Relaxed surfaces of Y2Hf3N6 (C2/m)

Miller indices refer to the conventional cell with roughly a = 5.7 Å, b = 9.8 Å, c = 5.6 Å, beta = 109.6°. A slab's termination, or an adsorbate's site, needn't be the most stable one. Unless it was free, the lattice is the bulk crystal's, which may come from another functional.

A (131) slab (15 Hf, 30 N and 10 Y atoms), relaxed in r2SCAN:
55
Lattice="7.4148 0 0 3.1395 8.7932 0 0 0 24.9874" pbc="T T F"
N 6.157 7.546 7.617
Y 3.891 1.136 7.754
Y 8.463 6.806 7.789
N 6.17 0.301 7.944
N 1.568 1.556 7.924
Hf 7.016 2.569 7.932
N 7.451 4.696 7.942
N 4.96 3.239 7.961
Hf 5.442 5.418 7.974
N 3.448 6.315 8.033
Hf 4.175 8.319 8.022
N 6.903 2.483 9.96
Hf 6.102 0.273 10.117
Hf 4.757 3.239 10.14
N 5.394 5.3 10.078
Hf 3.334 6.142 10.131
N 3.925 8.377 10.115
N 4.121 1.217 10.167
Y 1.764 1.8 10.197
Y 7.765 4.736 10.198
N 8.717 6.906 10.18
N 2.619 4.024 10.4
N 6.114 0.177 12.35
N 3.337 6.182 12.333
N 4.647 3.298 12.418
Hf 4.075 1.071 12.461
Hf 2.621 4.031 12.526
Y 5.617 5.492 12.526
Hf 8.625 6.947 12.494
Y 4.217 8.403 12.461
N 2.048 1.804 12.569
N 7.996 4.924 12.638
N 6.498 7.713 12.655
N 4.076 1.078 14.588
Y 6.345 0.366 14.79
Hf 1.938 1.863 14.848
Y 4.931 3.302 14.79
N 2.574 3.885 14.821
N 8.532 6.988 14.808
Hf 8.008 4.829 14.871
N 5.909 5.517 14.872
Hf 6.501 7.753 14.857
N 4.44 8.594 14.91
N 7.207 2.619 15.027
N 6.659 0.406 17.046
N 1.735 1.863 17.027
N 7.94 4.8 17.044
Hf 5.659 5.576 16.966
N 6.387 7.579 16.954
Hf 4.393 8.477 17.014
Hf 7.094 2.532 17.056
N 5.127 3.546 17.063
Y 2.804 3.966 17.233
Y 8.786 7.088 17.198
N 3.677 6.349 17.371

A (10-1) slab (15 Hf, 30 N and 10 Y atoms), relaxed in r2SCAN:
55
Lattice="6.6791 0 0 0 9.7356 0 0 0 25.0431" pbc="T T F"
N 4.898 0 7.621
Y 0.007 1.736 7.78
Y 0.007 7.999 7.78
N 4.813 3.131 7.948
Hf 3.371 4.868 7.921
N 4.813 6.605 7.948
N 1.746 0 7.999
N 1.922 3.149 7.994
N 1.922 6.587 7.994
Hf 3.425 1.581 8.051
Hf 3.425 8.154 8.051
N 3.303 4.868 9.946
Hf 1.626 0 10.149
N 3.247 1.682 10.145
Hf 1.732 3.281 10.134
Hf 1.732 6.454 10.134
N 3.247 8.053 10.145
N 0.24 1.717 10.183
Y 5.106 3.238 10.21
Y 5.106 6.497 10.21
N 0.24 8.019 10.183
N 0.213 4.868 10.4
N 1.669 0 12.281
Hf 0.148 1.596 12.522
Y 3.488 1.629 12.522
N 1.641 3.136 12.468
Hf 0.148 4.868 12.522
N 1.641 6.599 12.468
Hf 0.148 8.139 12.522
Y 3.488 8.106 12.522
N 5.334 3.136 12.575
N 5.334 6.599 12.575
N 5.306 0 12.762
N 0.083 4.868 14.643
Y 1.87 3.238 14.833
Y 1.87 6.497 14.833
Hf 5.349 0 14.894
N 0.056 1.717 14.86
N 3.729 1.682 14.898
Hf 5.244 3.281 14.909
Hf 5.244 6.454 14.909
N 0.056 8.019 14.86
N 3.729 8.053 14.898
N 3.673 4.868 15.097
N 5.229 0 17.044
Hf 3.55 1.581 16.992
N 5.054 3.149 17.049
N 5.054 6.587 17.049
Hf 3.55 8.154 16.992
N 2.162 3.131 17.095
Hf 3.604 4.868 17.122
N 2.162 6.605 17.095
Y 0.289 1.736 17.263
Y 0.289 7.999 17.263
N 2.078 0 17.422
